Relaxed structures: V2Te

In V2Te, every Te atom was replaced by S or Se. Each began in the structure of V2Te, and the atoms and the lattice relaxed within its symmetry.

V2Te (P4/nmm), relaxed in LDA (GPAW):
{"group": "P4/nmm", "origin": 2, "cell": {"a": 3.167, "c": 10.229}, "sites": [["Te", "2c", 0.25, 0.25, 0.6566], ["V", "2c", 0.25, 0.25, 0.1922], ["V", "2c", 0.25, 0.25, 0.9323]]}

V2Te (P4/nmm), relaxed in vdW-DF3-opt1 (Quantum ESPRESSO):
{"group": "P4/nmm", "origin": 2, "cell": {"a": 3.214, "c": 10.412}, "sites": [["Te", "2c", 0.25, 0.25, 0.6582], ["V", "2c", 0.25, 0.25, 0.1893], ["V", "2c", 0.25, 0.25, 0.9329]]}

V2S (P4/nmm), relaxed in r2SCAN+D3(BJ) (our DFT code):
{"group": "P4/nmm", "origin": 2, "cell": {"a": 3.063, "c": 8.829}, "sites": [["S", "2c", 0.25, 0.25, 0.6434], ["V", "2c", 0.25, 0.25, 0.2505], ["V", "2c", 0.25, 0.25, 0.9229]]}

V2S (P4/nmm), relaxed in LDA (GPAW):
{"group": "P4/nmm", "origin": 2, "cell": {"a": 3.031, "c": 8.604}, "sites": [["S", "2c", 0.25, 0.25, 0.638], ["V", "2c", 0.25, 0.25, 0.2545], ["V", "2c", 0.25, 0.25, 0.9234]]}

V2S (P4/nmm), relaxed in vdW-DF3-opt1 (Quantum ESPRESSO):
{"group": "P4/nmm", "origin": 2, "cell": {"a": 3.062, "c": 8.831}, "sites": [["S", "2c", 0.25, 0.25, 0.6432], ["V", "2c", 0.25, 0.25, 0.2489], ["V", "2c", 0.25, 0.25, 0.9243]]}

V2S (P4/nmm), relaxed in HSE06+D3(BJ) (our DFT code):
{"group": "P4/nmm", "origin": 2, "cell": {"a": 3.004, "c": 8.402}, "sites": [["S", "2c", 0.25, 0.25, 0.6279], ["V", "2c", 0.25, 0.25, 0.2647], ["V", "2c", 0.25, 0.25, 0.9173]]}

V2Se (P4/nmm), relaxed in LDA (GPAW):
{"group": "P4/nmm", "origin": 2, "cell": {"a": 3.092, "c": 9.338}, "sites": [["Se", "2c", 0.25, 0.25, 0.6498], ["V", "2c", 0.25, 0.25, 0.225], ["V", "2c", 0.25, 0.25, 0.9287]]}

V2Se (P4/nmm), relaxed in vdW-DF3-opt1 (Quantum ESPRESSO):
{"group": "P4/nmm", "origin": 2, "cell": {"a": 3.125, "c": 9.533}, "sites": [["Se", "2c", 0.25, 0.25, 0.6529], ["V", "2c", 0.25, 0.25, 0.2221], ["V", "2c", 0.25, 0.25, 0.9292]]}

V2Se (P4/nmm), held on the lattice of V2Te, relaxed in r2SCAN+D3(BJ) (our DFT code):
{"group": "P4/nmm", "origin": 2, "cell": {"a": 3.214, "c": 10.356}, "sites": [["Se", "2c", 0.25, 0.25, 0.6836], ["V", "2c", 0.25, 0.25, 0.2051], ["V", "2c", 0.25, 0.25, 0.9352]]}

V2Se (P4/nmm), held on the lattice of V2Te, relaxed in rVV10 (our DFT code):
{"group": "P4/nmm", "origin": 2, "cell": {"a": 3.262, "c": 10.608}, "sites": [["Se", "2c", 0.25, 0.25, 0.6856], ["V", "2c", 0.25, 0.25, 0.2011], ["V", "2c", 0.25, 0.25, 0.9364]]}

V2Se (P4/nmm), held on the lattice of V2Te, relaxed in LDA (GPAW):
{"group": "P4/nmm", "origin": 2, "cell": {"a": 3.167, "c": 10.229}, "sites": [["Se", "2c", 0.25, 0.25, 0.6836], ["V", "2c", 0.25, 0.25, 0.2039], ["V", "2c", 0.25, 0.25, 0.9362]]}

V2Se (P4/nmm), held on the lattice of V2Te, relaxed in vdW-DF3-opt1 (Quantum ESPRESSO):
{"group": "P4/nmm", "origin": 2, "cell": {"a": 3.214, "c": 10.415}, "sites": [["Se", "2c", 0.25, 0.25, 0.6862], ["V", "2c", 0.25, 0.25, 0.2018], ["V", "2c", 0.25, 0.25, 0.9367]]}

V2Se (P4/nmm), held on the lattice of V2Te, relaxed in HSE06+D3(BJ) (our DFT code):
{"group": "P4/nmm", "origin": 2, "cell": {"a": 3.148, "c": 9.916}, "sites": [["Se", "2c", 0.25, 0.25, 0.6695], ["V", "2c", 0.25, 0.25, 0.2136], ["V", "2c", 0.25, 0.25, 0.93]]}
